Relaxed crystal structures

Ag18Bi5WSe18 (P3), relaxed in r2SCAN+rVV10:
{"group": "P3", "cell": {"a": 11.795, "c": 8.08}, "sites": [["Ag", "3d", 0.0128, 0.2876, 0], ["Ag", "3d", 0.0135, 0.6809, 0.8478], ["Ag", "3d", 0.0425, 0.3338, 0.3539], ["Ag", "3d", 0.2983, 0.293, 0.492], ["Ag", "3d", 0.4476, 0.3954, 0.1931], ["Ag", "3d", 0.4553, 0.0492, 0.7192], ["Bi", "1a", 0, 0, 0.3765], ["Bi", "1a", 0, 0, 0.8725], ["Bi", "1b", "1/3", "2/3", 0.2052], ["Bi", "1b", "1/3", "2/3", 0.705], ["Bi", "1c", "2/3", "1/3", 0.6085], ["W", "1c", "2/3", "1/3", 0.1281], ["Se", "3d", 0.0693, 0.8486, 0.1929], ["Se", "3d", 0.0919, 0.2275, 0.6932], ["Se", "3d", 0.1137, 0.558, 0.5032], ["Se", "3d", 0.12, 0.5519, 0.0016], ["Se", "3d", 0.4685, 0.2274, 0.9202], ["Se", "3d", 0.4702, 0.2177, 0.3571]]}

Ag18Bi5GaSe18 (P3), no spin, relaxed in r2SCAN+rVV10:
{"group": "P3", "cell": {"a": 11.753, "c": 8.485}, "sites": [["Ag", "3d", -0.0412, 0.3051, 0], ["Ag", "3d", 0.1188, 0.7459, 0.813], ["Ag", "3d", 0.0825, 0.3593, 0.3166], ["Ag", "3d", 0.3379, 0.2509, 0.5329], ["Ag", "3d", 0.3534, 0.3823, 0.2369], ["Ag", "3d", 0.3836, 0.0404, 0.659], ["Bi", "1a", 0, 0, 0.2835], ["Bi", "1a", 0, 0, 0.7878], ["Bi", "1b", "1/3", "2/3", 0.1578], ["Bi", "1b", "1/3", "2/3", 0.6575], ["Bi", "1c", "2/3", "1/3", 0.4251], ["Ga", "1c", "2/3", "1/3", -0.194], ["Se", "3d", 0.1031, 0.8822, 0.1035], ["Se", "3d", 0.1022, 0.2179, 0.6029], ["Se", "3d", 0.1018, 0.5508, 0.4866], ["Se", "3d", 0.1098, 0.5637, -0.0162], ["Se", "3d", 0.4391, 0.2511, 0.8218], ["Se", "3d", 0.4337, 0.2062, 0.2781]]}

Ag18Bi5TaSe18 (P1), relaxed in r2SCAN+rVV10:
{"group": "P1", "cell": {"a": 12.067, "b": 11.984, "c": 14.052, "alpha": 110.06, "beta": 115.36, "gamma": 123.27}, "sites": [["Ag", "1a", 0.0272, 0.0643, 0.3315], ["Ag", "1a", 0.5712, 0.3075, 0.3368], ["Ag", "1a", 0.4404, 0.7024, 0.4107], ["Ag", "1a", 0.0984, 0.4766, 0.5017], ["Ag", "1a", 0.7527, 0.8004, 0.4391], ["Ag", "1a", 0.5354, 0.1639, 0.5169], ["Ag", "1a", 0.009, 0.6947, 0.6558], ["Ag", "1a", 0.6908, 1.1031, 0.692], ["Ag", "1a", 0.3175, 0.2831, 0.6525], ["Ag", "1a", -0.0545, 0.1167, 0.8826], ["Ag", "1a", 0.9745, 0.6269, 0.879], ["Ag", "1a", 0.6102, 0.7831, 0.8036], ["Ag", "1a", -0.0069, 0.3939, 1.0569], ["Ag", "1a", 0.6249, 0.6589, 0.9952], ["Ag", "1a", 0.3002, 1.002, 0.9943], ["Ag", "1a", 0.1267, 0.7848, 0.1758], ["Ag", "1a", 0.8123, 0.2236, 0.1619], ["Ag", "1a", 0.4424, 0.4767, 0.0844], ["Ta", "1a", 0.2974, 0.3046, 0.3152], ["Bi", "1a", 0.8567, 0.7687, 0.8216], ["Bi", "1a", 0.2032, 0.891, 0.5589], ["Bi", "1a", 0.6998, 0.3988, 0.0562], ["Bi", "1a", 0.2162, 0.5335, 0.8753], ["Bi", "1a", 0.7106, 0.0454, 0.3744], ["Se", "1a", 0.9137, 0.1167, 0.691], ["Se", "1a", 0.2637, 0.4769, 0.696], ["Se", "1a", 0.9062, 0.4284, 0.6499], ["Se", "1a", 0.7143, 0.6369, 0.533], ["Se", "1a", 0.4447, 0.322, 0.5358], ["Se", "1a", 0.347, 0.5356, 0.488], ["Se", "1a", 1.0069, 0.911, 1.1184], ["Se", "1a", 0.2921, 0.232, 1.1123], ["Se", "1a", 0.9603, 0.1731, 1.0872], ["Se", "1a", 0.7499, 0.3603, 0.8755], ["Se", "1a", 0.4321, 1.0016, 0.8843], ["Se", "1a", 0.3701, 0.2828, 0.8553], ["Se", "1a", 0.8774, 0.4792, 0.3645], ["Se", "1a", 0.269, 0.8037, 0.3983], ["Se", "1a", 0.9127, 0.8181, 0.3557], ["Se", "1a", 0.7085, 0.9616, 0.1673], ["Se", "1a", 0.3805, 0.6351, 0.1863], ["Se", "1a", 0.4018, 0.9618, 0.1874]]}

Ag18Bi5PtSe18 (P1), relaxed in r2SCAN+rVV10:
{"group": "P1", "cell": {"a": 12.101, "b": 11.383, "c": 14.495, "alpha": 113.56, "beta": 115.51, "gamma": 119.68}, "sites": [["Ag", "1a", 0.0272, 0.0643, 0.3315], ["Ag", "1a", 0.3547, 0.1506, 0.1743], ["Ag", "1a", 0.4238, 0.4846, 0.266], ["Ag", "1a", 0.1277, 0.4327, 0.4542], ["Ag", "1a", 0.8847, 0.8719, 0.4796], ["Ag", "1a", 0.4705, 0.0577, 0.4205], ["Ag", "1a", 0.0478, 0.7, 0.6309], ["Ag", "1a", 0.5111, 0.8373, 0.4569], ["Ag", "1a", 0.4608, 0.4079, 0.6905], ["Ag", "1a", 0.2522, 0.2572, 0.8735], ["Ag", "1a", 0.936, 0.6505, 0.8321], ["Ag", "1a", 0.5371, 0.7425, 0.8008], ["Ag", "1a", -0.0214, 0.3084, 0.9334], ["Ag", "1a", 0.6178, 0.6098, 0.994], ["Ag", "1a", 0.4723, 1.053, 1.0341], ["Ag", "1a", 0.0599, 0.6818, 0.0662], ["Ag", "1a", 0.8241, 0.1841, 0.1171], ["Ag", "1a", 0.5571, 0.405, 0.1519], ["Pt", "1a", 0.1371, 0.1562, 0.2075], ["Bi", "1a", 0.7078, 0.6802, 0.6624], ["Bi", "1a", 0.1765, 0.8117, 0.4634], ["Bi", "1a", 0.662, 0.3001, -0.0532], ["Bi", "1a", 0.1576, 0.4922, 0.81], ["Bi", "1a", 0.6569, -0.0299, 0.3103], ["Se", "1a", 0.8839, 0.0773, 0.6452], ["Se", "1a", 0.1804, 0.3665, 0.6149], ["Se", "1a", 0.8564, 0.4019, 0.6106], ["Se", "1a", 0.7217, 0.5751, 0.4613], ["Se", "1a", 0.3639, 0.2285, 0.4294], ["Se", "1a", 0.3652, 0.5396, 0.4393], ["Se", "1a", 0.8916, 0.7676, 0.9922], ["Se", "1a", 0.1812, 0.0048, 0.895], ["Se", "1a", 0.9164, 0.09, 0.996], ["Se", "1a", 0.6916, 0.2276, 0.7623], ["Se", "1a", 0.4108, 0.8969, 0.7959], ["Se", "1a", 0.3502, 0.199, 0.7471], ["Se", "1a", 0.8889, 0.4313, 0.3364], ["Se", "1a", 0.1612, 0.6536, 0.2504], ["Se", "1a", 0.884, 0.7422, 0.283], ["Se", "1a", 0.6794, 0.9044, 0.1198], ["Se", "1a", 0.3496, 0.5358, 0.1023], ["Se", "1a", 0.3666, 0.8987, 0.1224]]}

Ag18Bi5WSe18 (P1), relaxed in r2SCAN:
{"group": "P1", "cell": {"a": 11.869, "b": 11.869, "c": 14.773, "alpha": 112.79, "beta": 116.36, "gamma": 119.36}, "sites": [["Ag", "1a", 0.0272, 0.0643, 0.3315], ["Ag", "1a", 0.576, 0.2787, 0.293], ["Ag", "1a", 0.326, 0.599, 0.3504], ["Ag", "1a", 0.0877, 0.4933, 0.5468], ["Ag", "1a", 0.7943, 0.8227, 0.4668], ["Ag", "1a", 0.5168, 0.1334, 0.5159], ["Ag", "1a", -0.0306, 0.6572, 0.6237], ["Ag", "1a", 0.6335, 1.0119, 0.672], ["Ag", "1a", 0.1632, 0.1713, 0.6006], ["Ag", "1a", 0.0085, 0.157, 0.9039], ["Ag", "1a", 0.8945, 0.5928, 0.856], ["Ag", "1a", 0.6039, 0.8797, 0.8981], ["Ag", "1a", 0.0406, 0.4543, 1.0222], ["Ag", "1a", 0.6307, 0.636, 1.0037], ["Ag", "1a", 0.2722, 0.9075, 0.9579], ["Ag", "1a", 0.1006, 0.7782, 0.1668], ["Ag", "1a", 1.0233, 0.2985, 0.3036], ["Ag", "1a", 0.4569, 0.4422, 0.1087], ["W", "1a", 0.2447, 0.1887, 0.2276], ["Bi", "1a", 0.7042, 0.693, 0.7067], ["Bi", "1a", 0.1599, 0.8238, 0.5156], ["Bi", "1a", 0.6567, 0.3221, 0.0095], ["Bi", "1a", 0.1818, 0.5038, 0.8618], ["Bi", "1a", 0.6898, 0.0198, 0.3576], ["Se", "1a", 0.8924, 0.1041, 0.6777], ["Se", "1a", 0.2629, 0.4777, 0.7135], ["Se", "1a", 0.8881, 0.4391, 0.6704], ["Se", "1a", 0.6512, 0.5712, 0.4694], ["Se", "1a", 0.3778, 0.2597, 0.4615], ["Se", "1a", 0.4391, 0.6838, 0.5969], ["Se", "1a", 0.9027, 0.8008, 1.0177], ["Se", "1a", 0.2246, 0.1132, 1.0288], ["Se", "1a", 1.0125, 0.1855, 1.0978], ["Se", "1a", 0.6882, 0.2852, 0.8283], ["Se", "1a", 0.3831, 0.9268, 0.8381], ["Se", "1a", 0.3654, 0.2675, 0.8599], ["Se", "1a", 0.8618, 0.4207, 0.3226], ["Se", "1a", 0.2201, 0.7603, 0.3524], ["Se", "1a", 0.8973, 0.7917, 0.3404], ["Se", "1a", 0.6936, 0.9327, 0.1589], ["Se", "1a", 0.4008, 0.6309, 0.2041], ["Se", "1a", 0.3739, 0.9283, 0.1751]]}

Ag18Bi5RuSe18 (P1), relaxed in r2SCAN+rVV10:
{"group": "P1", "cell": {"a": 11.923, "b": 11.621, "c": 14.009, "alpha": 113.62, "beta": 113.98, "gamma": 120.59}, "sites": [["Ag", "1a", 0.0272, 0.0643, 0.3315], ["Ag", "1a", 0.5288, 0.2647, 0.334], ["Ag", "1a", 0.4714, 0.5278, 0.3048], ["Ag", "1a", 0.1226, 0.4314, 0.4647], ["Ag", "1a", 0.8958, 0.9227, 0.5041], ["Ag", "1a", 0.474, 0.0622, 0.4645], ["Ag", "1a", 0.0116, 0.6444, 0.6317], ["Ag", "1a", 0.514, 0.8341, 0.4828], ["Ag", "1a", 0.4366, 0.385, 0.7071], ["Ag", "1a", 0.2706, 0.2823, 0.952], ["Ag", "1a", 0.7821, 0.4818, 0.7984], ["Ag", "1a", 0.525, 0.7347, 0.8193], ["Ag", "1a", -0.0263, 0.3203, 0.9776], ["Ag", "1a", 0.5919, 0.5993, 1.0174], ["Ag", "1a", 0.336, 0.9741, 0.9934], ["Ag", "1a", 0.0715, 0.7326, 0.1331], ["Ag", "1a", 0.8102, 0.1709, 0.1232], ["Ag", "1a", 0.5909, 0.4055, 0.2072], ["Ru", "1a", 0.1478, 0.1458, 0.1943], ["Bi", "1a", 0.695, 0.6717, 0.6919], ["Bi", "1a", 0.1585, 0.803, 0.4965], ["Bi", "1a", 0.65, 0.2988, -0.0178], ["Bi", "1a", 0.1652, 0.4958, 0.8452], ["Bi", "1a", 0.6654, -0.003, 0.3439], ["Se", "1a", 0.9002, 0.0998, 0.691], ["Se", "1a", 0.1726, 0.3667, 0.6296], ["Se", "1a", 0.8587, 0.4044, 0.6493], ["Se", "1a", 0.7963, 0.6727, 0.546], ["Se", "1a", 0.355, 0.2148, 0.4373], ["Se", "1a", 0.3468, 0.5033, 0.4295], ["Se", "1a", 0.8716, 0.7639, 1.0108], ["Se", "1a", 0.1912, 0.0874, 1.0286], ["Se", "1a", 0.8923, 0.0676, 0.9906], ["Se", "1a", 0.657, 0.1931, 0.7756], ["Se", "1a", 0.4002, 0.9066, 0.8328], ["Se", "1a", 0.3391, 0.2049, 0.7932], ["Se", "1a", 0.8574, 0.4027, 0.3307], ["Se", "1a", 0.1653, 0.6666, 0.2901], ["Se", "1a", 0.876, 0.7425, 0.3051], ["Se", "1a", 0.6833, 0.9093, 0.1415], ["Se", "1a", 0.3536, 0.5795, 0.1464], ["Se", "1a", 0.3521, 0.8973, 0.1499]]}

Ag18Bi5PdSe18 (P1), relaxed in r2SCAN+rVV10:
{"group": "P1", "cell": {"a": 12.019, "b": 11.413, "c": 14.443, "alpha": 113.94, "beta": 115.51, "gamma": 119.15}, "sites": [["Ag", "1a", 0.0272, 0.0643, 0.3315], ["Ag", "1a", 0.4213, 0.1894, 0.2844], ["Ag", "1a", 0.4293, 0.4809, 0.2713], ["Ag", "1a", 0.1152, 0.4294, 0.4413], ["Ag", "1a", 0.8851, 0.8763, 0.4791], ["Ag", "1a", 0.4898, 0.1002, 0.4593], ["Ag", "1a", 0.032, 0.6595, 0.611], ["Ag", "1a", 0.5416, 0.8634, 0.4674], ["Ag", "1a", 0.5303, 0.5339, 0.8107], ["Ag", "1a", 0.1765, 0.0503, 0.7954], ["Ag", "1a", 0.9427, 0.6652, 0.844], ["Ag", "1a", 0.529, 0.7601, 0.7838], ["Ag", "1a", -0.0083, 0.3094, 0.937], ["Ag", "1a", 0.463, 0.4929, 0.9905], ["Ag", "1a", 0.3958, 1.01, 0.976], ["Ag", "1a", 0.1005, 0.7297, 0.0958], ["Ag", "1a", 0.7825, 0.1431, 0.1016], ["Ag", "1a", 0.5818, 0.4246, 0.1626], ["Pd", "1a", 0.1551, 0.1884, 0.2299], ["Bi", "1a", 0.7267, 0.7177, 0.6968], ["Bi", "1a", 0.1903, 0.8194, 0.4766], ["Bi", "1a", 0.6988, 0.338, -0.0307], ["Bi", "1a", 0.1671, 0.4976, 0.8157], ["Bi", "1a", 0.6696, -0.0071, 0.3165], ["Se", "1a", 0.9138, 0.0992, 0.6679], ["Se", "1a", 0.1898, 0.3838, 0.6177], ["Se", "1a", 0.8671, 0.4168, 0.6247], ["Se", "1a", 0.7621, 0.626, 0.5056], ["Se", "1a", 0.3834, 0.2695, 0.4651], ["Se", "1a", 0.388, 0.5756, 0.4592], ["Se", "1a", 0.9143, 0.8008, 1.0168], ["Se", "1a", 0.2311, 0.093, 1.0076], ["Se", "1a", 0.9273, 0.1176, 1.0114], ["Se", "1a", 0.7334, 0.2751, 0.7881], ["Se", "1a", 0.4187, 0.919, 0.7925], ["Se", "1a", 0.3796, 0.2274, 0.7683], ["Se", "1a", 0.8683, 0.4227, 0.3151], ["Se", "1a", 0.1953, 0.6902, 0.2722], ["Se", "1a", 0.9081, 0.7647, 0.2989], ["Se", "1a", 0.6738, 0.879, 0.1123], ["Se", "1a", 0.3836, 0.5751, 0.1321], ["Se", "1a", 0.3846, 0.9213, 0.1238]]}

Ag18Bi5RhSe18 (P1), relaxed in r2SCAN+rVV10:
{"group": "P1", "cell": {"a": 11.842, "b": 11.584, "c": 14.029, "alpha": 113.87, "beta": 113.89, "gamma": 120.27}, "sites": [["Ag", "1a", 0.0272, 0.0643, 0.3315], ["Ag", "1a", 0.5966, 0.3318, 0.3702], ["Ag", "1a", 0.4118, 0.5682, 0.3101], ["Ag", "1a", 0.1392, 0.4997, 0.5118], ["Ag", "1a", 0.9082, 0.9602, 0.5198], ["Ag", "1a", 0.5204, 0.1257, 0.4941], ["Ag", "1a", 0.0759, 0.7888, 0.7147], ["Ag", "1a", 0.5557, 0.9202, 0.563], ["Ag", "1a", 0.3917, 0.3303, 0.6646], ["Ag", "1a", 0.1556, 0.1605, 0.8725], ["Ag", "1a", 0.8284, 0.5445, 0.8263], ["Ag", "1a", 0.5509, 0.8068, 0.854], ["Ag", "1a", 0.061, 0.4188, 1.0339], ["Ag", "1a", 0.5891, 0.6445, 0.9899], ["Ag", "1a", 0.4325, 1.0909, 1.0643], ["Ag", "1a", 0.1065, 0.7976, 0.1608], ["Ag", "1a", 0.8718, 0.2614, 0.1738], ["Ag", "1a", 0.5568, 0.4732, 0.2126], ["Rh", "1a", 0.1535, 0.1887, 0.2155], ["Bi", "1a", 0.6996, 0.7091, 0.7095], ["Bi", "1a", 0.1845, 0.8616, 0.5219], ["Bi", "1a", 0.6922, 0.3611, 0.0161], ["Bi", "1a", 0.1922, 0.5497, 0.8647], ["Bi", "1a", 0.6887, 0.0346, 0.3636], ["Se", "1a", 0.9186, 0.15, 0.7058], ["Se", "1a", 0.2133, 0.4237, 0.6614], ["Se", "1a", 0.8943, 0.4688, 0.6681], ["Se", "1a", 0.785, 0.7051, 0.5532], ["Se", "1a", 0.38, 0.2616, 0.4526], ["Se", "1a", 0.3612, 0.5615, 0.4697], ["Se", "1a", 0.8878, 0.8068, 1.0226], ["Se", "1a", 0.2133, 0.1218, 1.0581], ["Se", "1a", 0.9181, 0.1274, 1.0172], ["Se", "1a", 0.7276, 0.2764, 0.827], ["Se", "1a", 0.4176, 0.9589, 0.8515], ["Se", "1a", 0.3818, 0.2716, 0.8288], ["Se", "1a", 0.8843, 0.4669, 0.3597], ["Se", "1a", 0.2063, 0.7384, 0.3227], ["Se", "1a", 0.8881, 0.7787, 0.3213], ["Se", "1a", 0.7344, 0.9898, 0.1809], ["Se", "1a", 0.4107, 0.6159, 0.1488], ["Se", "1a", 0.3809, 0.9432, 0.1706]]}

Ag18Bi5RhSe18 (P1), relaxed in HSEsol:
{"group": "P1", "cell": {"a": 12.017, "b": 11.654, "c": 14.757, "alpha": 114.28, "beta": 113.5, "gamma": 121.32}, "sites": [["Ag", "1a", 0.0272, 0.0643, 0.3315], ["Ag", "1a", 0.6687, 0.3601, 0.4264], ["Ag", "1a", 0.2214, 0.5674, 0.2655], ["Ag", "1a", 0.0711, 0.4039, 0.4575], ["Ag", "1a", 0.8369, 0.8727, 0.5122], ["Ag", "1a", 0.5924, 0.2603, 0.6349], ["Ag", "1a", 0.1135, 0.6782, 0.6554], ["Ag", "1a", 0.5223, 0.9069, 0.5995], ["Ag", "1a", 0.243, 0.268, 0.6615], ["Ag", "1a", 0.1205, 0.198, 0.8697], ["Ag", "1a", 0.9699, 0.7437, 0.9113], ["Ag", "1a", 0.624, 0.7423, 0.9034], ["Ag", "1a", -0.0404, 0.2936, 0.9345], ["Ag", "1a", 0.5335, 0.5947, 1.0195], ["Ag", "1a", 0.4229, 1.126, 1.1069], ["Ag", "1a", 0.2832, 1.0463, 0.3231], ["Ag", "1a", 0.7723, 0.1465, 0.1228], ["Ag", "1a", 0.5283, 0.4765, 0.1727], ["Rh", "1a", 0.2183, 0.2889, 0.2118], ["Bi", "1a", 0.6634, 0.7076, 0.6758], ["Bi", "1a", 0.1838, 0.8711, 0.5299], ["Bi", "1a", 0.696, 0.395, 0.03], ["Bi", "1a", 0.1688, 0.5479, 0.8618], ["Bi", "1a", 0.6459, 0.0176, 0.3564], ["Se", "1a", 0.8577, 0.1171, 0.6695], ["Se", "1a", 0.2354, 0.5015, 0.7031], ["Se", "1a", 0.9038, 0.5018, 0.6972], ["Se", "1a", 0.5931, 0.5311, 0.4338], ["Se", "1a", 0.4375, 0.3583, 0.5944], ["Se", "1a", 0.3023, 0.5175, 0.4385], ["Se", "1a", 1.0058, 0.9582, 1.1157], ["Se", "1a", 0.1756, 0.1154, 1.0121], ["Se", "1a", 0.8907, 0.1177, 1.0133], ["Se", "1a", 0.6978, 0.2632, 0.8304], ["Se", "1a", 0.475, 1.049, 0.947], ["Se", "1a", 0.3286, 0.2201, 0.8253], ["Se", "1a", 0.8835, 0.4638, 0.3695], ["Se", "1a", 0.2091, 0.7983, 0.3447], ["Se", "1a", 0.9118, 0.8229, 0.363], ["Se", "1a", 0.7001, 0.9507, 0.1878], ["Se", "1a", 0.3865, 0.6114, 0.1864], ["Se", "1a", 0.348, 0.9286, 0.173]]}

Ag18Bi5HfSe18 (P1), relaxed in r2SCAN+rVV10:
{"group": "P1", "cell": {"a": 11.881, "b": 11.876, "c": 14.271, "alpha": 113.69, "beta": 114.02, "gamma": 121.01}, "sites": [["Ag", "1a", 0.0272, 0.0643, 0.3315], ["Ag", "1a", 0.562, 0.2723, 0.3267], ["Ag", "1a", 0.3313, 0.5934, 0.3283], ["Ag", "1a", 0.1526, 0.5383, 0.5548], ["Ag", "1a", 0.8571, 0.8698, 0.5026], ["Ag", "1a", 0.517, 0.1396, 0.517], ["Ag", "1a", -0.0062, 0.6687, 0.638], ["Ag", "1a", 0.5908, 0.9534, 0.6518], ["Ag", "1a", 0.3103, 0.2658, 0.6508], ["Ag", "1a", 0.0686, 0.144, 0.8778], ["Ag", "1a", 0.9025, 0.6036, 0.863], ["Ag", "1a", 0.5626, 0.8444, 0.8919], ["Ag", "1a", -0.0052, 0.346, 0.9954], ["Ag", "1a", 0.6088, 0.6288, 0.9965], ["Ag", "1a", 0.2954, 0.9452, 0.9815], ["Ag", "1a", 0.1007, 0.7723, 0.168], ["Ag", "1a", 0.9299, 0.2764, 0.233], ["Ag", "1a", 0.521, 0.4846, 0.1414], ["Hf", "1a", 0.2693, 0.274, 0.2881], ["Bi", "1a", 0.7809, 0.7392, 0.7721], ["Bi", "1a", 0.1872, 0.8507, 0.5371], ["Bi", "1a", 0.6891, 0.3559, 0.0327], ["Bi", "1a", 0.1883, 0.5135, 0.8675], ["Bi", "1a", 0.6919, 0.0264, 0.3692], ["Se", "1a", 0.8678, 0.0919, 0.6637], ["Se", "1a", 0.2254, 0.4375, 0.6799], ["Se", "1a", 0.8915, 0.4323, 0.6655], ["Se", "1a", 0.6961, 0.6071, 0.5073], ["Se", "1a", 0.4086, 0.2892, 0.5096], ["Se", "1a", 0.3804, 0.5751, 0.514], ["Se", "1a", 0.9448, 0.8475, 1.0673], ["Se", "1a", 0.2654, 0.1657, 1.0739], ["Se", "1a", 0.9442, 0.1376, 1.0484], ["Se", "1a", 0.7223, 0.2942, 0.8423], ["Se", "1a", 0.4015, 0.9463, 0.8512], ["Se", "1a", 0.3659, 0.2528, 0.8464], ["Se", "1a", 0.858, 0.4355, 0.3396], ["Se", "1a", 0.2286, 0.7562, 0.3545], ["Se", "1a", 0.9283, 0.8105, 0.3518], ["Se", "1a", 0.7023, 0.9416, 0.1663], ["Se", "1a", 0.3959, 0.6131, 0.1782], ["Se", "1a", 0.3618, 0.9074, 0.1638]]}

Ag18Bi5AuSe18 (P1), relaxed in r2SCAN+rVV10:
{"group": "P1", "cell": {"a": 11.778, "b": 11.593, "c": 14.348, "alpha": 113.63, "beta": 113.66, "gamma": 121.09}, "sites": [["Ag", "1a", 0.0272, 0.0643, 0.3315], ["Ag", "1a", 0.5647, 0.3162, 0.4022], ["Ag", "1a", 0.4981, 0.7534, 0.414], ["Ag", "1a", 0.1886, 0.5755, 0.5308], ["Ag", "1a", 0.9487, 1.0197, 0.5099], ["Ag", "1a", 0.5247, 0.0508, 0.4832], ["Ag", "1a", 0.0383, 0.6936, 0.6365], ["Ag", "1a", 0.5633, 0.9521, 0.6688], ["Ag", "1a", 0.3709, 0.317, 0.6596], ["Ag", "1a", 0.3002, 0.3575, 0.9611], ["Ag", "1a", 0.7165, 0.5429, 0.7178], ["Ag", "1a", 0.6133, 0.7309, 0.8372], ["Ag", "1a", 0.0108, 0.3781, 0.9655], ["Ag", "1a", 0.6116, 0.6289, 0.9968], ["Ag", "1a", 0.3324, 0.9846, 0.971], ["Ag", "1a", 0.1067, 0.7318, 0.1233], ["Ag", "1a", 0.8817, 0.2726, 0.1728], ["Ag", "1a", 0.5725, 0.5706, 0.2918], ["Au", "1a", -0.1714, -0.1235, -0.2383], ["Bi", "1a", 0.1984, 0.1895, 0.2018], ["Bi", "1a", 0.1474, 0.8407, 0.4667], ["Bi", "1a", 0.6551, 0.3327, -0.0204], ["Bi", "1a", 0.1994, 0.5513, 0.8409], ["Bi", "1a", 0.7054, 0.0734, 0.3393], ["Se", "1a", 0.9359, 0.1606, 0.6976], ["Se", "1a", 0.2115, 0.4343, 0.6379], ["Se", "1a", 0.8703, 0.4366, 0.6553], ["Se", "1a", 0.7898, 0.6927, 0.5542], ["Se", "1a", 0.3282, 0.1474, 0.437], ["Se", "1a", 0.4495, 0.6307, 0.5311], ["Se", "1a", 0.8883, 0.7622, 0.9981], ["Se", "1a", 0.2069, 0.1158, 0.9937], ["Se", "1a", 0.916, 0.1229, 0.9939], ["Se", "1a", 0.7022, 0.2863, 0.8013], ["Se", "1a", 0.4495, 0.9581, 0.8541], ["Se", "1a", 0.3186, 0.2059, 0.7826], ["Se", "1a", 0.8712, 0.465, 0.3499], ["Se", "1a", 0.1494, 0.6504, 0.2745], ["Se", "1a", 0.8124, 0.7166, 0.2679], ["Se", "1a", 0.7376, 0.9775, 0.1491], ["Se", "1a", 0.416, 0.6635, 0.1803], ["Se", "1a", 0.3836, 0.97, 0.1581]]}

Ag18Bi5IrSe18 (P1), relaxed in r2SCAN+rVV10:
{"group": "P1", "cell": {"a": 11.929, "b": 11.869, "c": 13.919, "alpha": 114.18, "beta": 113.66, "gamma": 120.47}, "sites": [["Ag", "1a", 0.0272, 0.0643, 0.3315], ["Ag", "1a", 0.62, 0.3278, 0.3556], ["Ag", "1a", 0.5164, 0.56, 0.3485], ["Ag", "1a", 0.1538, 0.488, 0.5198], ["Ag", "1a", 0.9203, 0.928, 0.5304], ["Ag", "1a", 0.4747, 0.1014, 0.4788], ["Ag", "1a", 0.0562, 0.6618, 0.6773], ["Ag", "1a", 0.5281, 0.8366, 0.5047], ["Ag", "1a", 0.3195, 0.258, 0.6446], ["Ag", "1a", 0.146, 0.1392, 0.8966], ["Ag", "1a", 1.0474, 0.7639, 0.907], ["Ag", "1a", 0.5563, 0.7686, 0.8543], ["Ag", "1a", -0.0533, 0.2868, 0.9559], ["Ag", "1a", 0.6203, 0.631, 0.9883], ["Ag", "1a", 0.4361, 0.9774, 1.0343], ["Ag", "1a", 0.0717, 0.7247, 0.1164], ["Ag", "1a", 0.8327, 0.1938, 0.1651], ["Ag", "1a", 0.5576, 0.5638, 0.1568], ["Ir", "1a", 0.173, 0.1889, 0.2375], ["Bi", "1a", 0.7201, 0.7064, 0.7247], ["Bi", "1a", 0.2172, 0.8645, 0.5464], ["Bi", "1a", 0.7091, 0.3579, 0.0401], ["Bi", "1a", 0.1903, 0.5174, 0.8809], ["Bi", "1a", 0.6943, 0.0149, 0.3837], ["Se", "1a", 0.9183, 0.1179, 0.711], ["Se", "1a", 0.2082, 0.4089, 0.6712], ["Se", "1a", 0.8761, 0.4159, 0.68], ["Se", "1a", 0.8501, 0.7166, 0.5941], ["Se", "1a", 0.395, 0.2716, 0.4753], ["Se", "1a", 0.3671, 0.5406, 0.4693], ["Se", "1a", 0.9184, 0.8124, 1.0338], ["Se", "1a", 0.2661, 0.1519, 1.1098], ["Se", "1a", 0.9194, 0.1063, 1.0283], ["Se", "1a", 0.728, 0.3029, 0.8429], ["Se", "1a", 0.4416, 0.9459, 0.845], ["Se", "1a", 0.3966, 0.2744, 0.8696], ["Se", "1a", 0.9018, 0.4611, 0.3682], ["Se", "1a", 0.2182, 0.7338, 0.3367], ["Se", "1a", 0.9517, 0.8173, 0.3518], ["Se", "1a", 0.6971, 0.9297, 0.1697], ["Se", "1a", 0.3719, 0.6025, 0.1834], ["Se", "1a", 0.4109, 0.9557, 0.2021]]}

Ag18Bi5WSe18 (P1), relaxed in r2SCAN+rVV10:
{"group": "P1", "cell": {"a": 11.987, "b": 11.781, "c": 13.879, "alpha": 113.51, "beta": 114.35, "gamma": 120.17}, "sites": [["Ag", "1a", 0.0272, 0.0643, 0.3315], ["Ag", "1a", 0.6117, 0.3049, 0.3464], ["Ag", "1a", 0.5065, 0.5389, 0.3386], ["Ag", "1a", 0.1231, 0.4265, 0.48], ["Ag", "1a", 0.899, 0.8921, 0.5065], ["Ag", "1a", 0.4735, 0.0775, 0.4893], ["Ag", "1a", 0.0422, 0.6374, 0.6649], ["Ag", "1a", 0.5229, 0.826, 0.4959], ["Ag", "1a", 0.3311, 0.227, 0.6257], ["Ag", "1a", 0.1446, 0.1065, 0.8742], ["Ag", "1a", 1.0375, 0.723, 0.8993], ["Ag", "1a", 0.5282, 0.7335, 0.8194], ["Ag", "1a", -0.0669, 0.2711, 0.93], ["Ag", "1a", 0.5769, 0.5869, 0.9518], ["Ag", "1a", 0.4172, 0.943, 1.016], ["Ag", "1a", 0.0658, 0.713, 0.1157], ["Ag", "1a", 0.7959, 0.1403, 0.1323], ["Ag", "1a", 0.5423, 0.5364, 0.1377], ["W", "1a", 0.1531, 0.1784, 0.2142], ["Bi", "1a", 0.7453, 0.6755, 0.7363], ["Bi", "1a", 0.1816, 0.8148, 0.518], ["Bi", "1a", 0.6848, 0.3216, 0.0177], ["Bi", "1a", 0.1694, 0.4756, 0.8521], ["Bi", "1a", 0.6669, -0.0246, 0.3597], ["Se", "1a", 0.9038, 0.084, 0.6936], ["Se", "1a", 0.2004, 0.3718, 0.6518], ["Se", "1a", 0.8553, 0.3704, 0.6503], ["Se", "1a", 0.8361, 0.6886, 0.5801], ["Se", "1a", 0.4014, 0.253, 0.4714], ["Se", "1a", 0.3628, 0.5214, 0.4592], ["Se", "1a", 0.9141, 0.8129, 1.0505], ["Se", "1a", 0.2551, 0.1312, 1.0978], ["Se", "1a", 0.8934, 0.0829, 0.9987], ["Se", "1a", 0.7158, 0.2917, 0.8308], ["Se", "1a", 0.4188, 0.9107, 0.8242], ["Se", "1a", 0.3778, 0.2402, 0.8443], ["Se", "1a", 0.8809, 0.4192, 0.3476], ["Se", "1a", 0.1964, 0.694, 0.3172], ["Se", "1a", 0.9303, 0.7834, 0.3284], ["Se", "1a", 0.6721, 0.8916, 0.1478], ["Se", "1a", 0.3497, 0.5661, 0.1597], ["Se", "1a", 0.3909, 0.9314, 0.1872]]}
